Relaxed surfaces of SrAl2O4 (P21)

Miller indices refer to the conventional cell with roughly a = 5.2 Å, b = 8.8 Å, c = 8.4 Å, beta = 93.4°. A slab's termination, or an adsorbate's site, needn't be the most stable one. Unless it was free, the lattice is the bulk crystal's, which may come from another functional.

A (001) slab with F added as an adsorbate (Al8FO16Sr4, net moment 1 μB), relaxed in r2SCAN with the first 16 atoms held:
29
Lattice="5.1642 0 0 0 8.8085 0 0 0 23.9669" pbc="T T F"
O 3.321 5.082 6.551
Sr 0.992 4.539 6.888
O 4.807 1.958 7.895
Al 3.579 5.859 8.069
O 4.564 7.284 8.306
Al 1.083 1.472 8.621
O 2.114 2.833 8.785
O 1.982 5.966 8.827
O 4.503 4.574 8.937
Al 3.86 2.959 8.977
Al 0.868 7.238 9.216
O 1.607 0.013 9.286
O 4.304 2.411 10.623
Sr 1.047 4.33 10.647
O 0.345 6.815 10.844
Sr 3.602 8.734 10.82
Al 3.936 2.852 12.318
O 3.141 4.399 12.326
Al 0.868 7.282 12.444
O 0.364 0.17 12.578
O 2.612 7.225 12.57
O 2.933 1.526 12.913
O 0.375 2.971 12.966
Al 1.229 1.531 13.312
Al 3.449 5.806 13.279
O 5.036 6.451 13.568
Sr 3.773 8.469 14.541
O 1.056 0.624 14.855
F 2.859 6.013 14.891

A (001) slab with F added as an adsorbate (Al8FO16Sr4, net moment 1 μB), relaxed in HSE06+D4 with the first 16 atoms held:
29
Lattice="5.1642 0 0 0 8.8085 0 0 0 23.9669" pbc="T T F"
O 3.321 5.082 6.551
Sr 0.992 4.539 6.888
O 4.807 1.958 7.895
Al 3.579 5.859 8.069
O 4.564 7.284 8.306
Al 1.083 1.472 8.621
O 2.114 2.833 8.785
O 1.982 5.966 8.827
O 4.503 4.574 8.937
Al 3.86 2.959 8.977
Al 0.868 7.238 9.216
O 1.607 0.013 9.286
O 4.304 2.411 10.623
Sr 1.047 4.33 10.647
O 0.345 6.815 10.844
Sr 3.602 8.734 10.82
Al 3.924 2.858 12.303
O 3.13 4.403 12.317
Al 0.861 7.29 12.432
O 0.353 0.169 12.595
O 2.604 7.233 12.562
O 2.917 1.533 12.894
O 0.357 2.976 12.964
Al 1.217 1.542 13.281
Al 3.443 5.81 13.259
O 5.025 6.461 13.552
Sr 3.772 8.466 14.495
O 1.059 0.65 14.854
F 2.855 6.015 14.871
